Crystal record: NaCu3O2 (P-3m1)

This crystal was modelled from RbCu3O2 (P-3m1; itself a constructed crystal) by replacing Rb by Na.

HSE06: hybrid DFT (VASP), gave the structure
r2SCAN: meta-GGA DFT (VASP), relaxed for itself
MACE-MPA-0: machine-learned potential, relaxed for itself

Computing times, on virtual CPUs of a shared Intel Xeon server
Method | k-points | One run
HSE06 (VASP) | 4×4×4 | 6.3 min on 12 CPUs
r2SCAN (VASP) | 6×6×5 | 3.5 min on 1 CPU
LAK (VASP) | 6×6×5 | 4.8 min on 1 CPU
TASK (VASP) | 6×6×5 | 16 min on 1 CPU
PBE0-1/3 (VASP) | 3×3×3 | 3.2 min on 2 CPUs
MACE-MPA-0 | n/a | under 1 s on 1 CPU
One run is the wall time to compute the 6-atom cell from scratch, at fixed geometry with those k-points, plus any analysis of its bands, orbitals and charges, which differs between methods. Semilocal runs correct the energies, forces and stresses of HSE06 (VASP) for a coarse k-mesh, and a single run's time leaves them out.

The cell's proportions changed by 25% as it relaxed. A machine-learned potential finds that this structure, once disturbed, distorts and gains at least 30 meV per atom. Relaxed with PBEsol (GPAW) in place of PBEsol (VASP), this cell has proportions that differ by 2%, so its geometry is uncertain. The HSE06 k-mesh is coarse, which can put its gap about 0.05 eV off.

{"space_group": "P-3m1 (No. 164)", "abc_angstrom": [5.203, 5.203, 4.23], "angles": [90, 90, 120], "sites": [["O", "2d", 0.3333, 0.6667, 0.2522], ["Cu", "3f", 0, 0.5, 0.5], ["Na", "1a", 0, 0, 0]]}

At 0 K, PBEsol in the program VASP finds it unstable, with imaginary vibration at the zone centre (down to 40i cm⁻¹).

Property | HSE06 | r2SCAN | MACE-MPA-0
Band gap (eV) | 2.39 | 1.28 | n/a
Formation energy (eV/atom) | −0.641 | −0.663 | −0.666
Volume per atom (Å³) | 16.53 | 15.25 | 16.80
Harmonic-mean electron mass (m_e) | n/a | 0.785 | n/a
Harmonic-mean hole mass (m_e) | n/a | 0.87 | n/a
Highest TO phonon at Γ (cm⁻¹) | n/a | n/a | 574

In HSE06 the gap is indirect; the valence edge is mainly Cu d. In GPAW, PBEsol gives a formation energy of −0.528 eV/atom (while in VASP it gives −0.578 eV/atom). PBE0-1/3 typically makes a semiconductor's gap 1.1 eV too wide. The hybrid PBE0-1/3 in the program VASP disagrees on the band gap, giving 3.70 eV.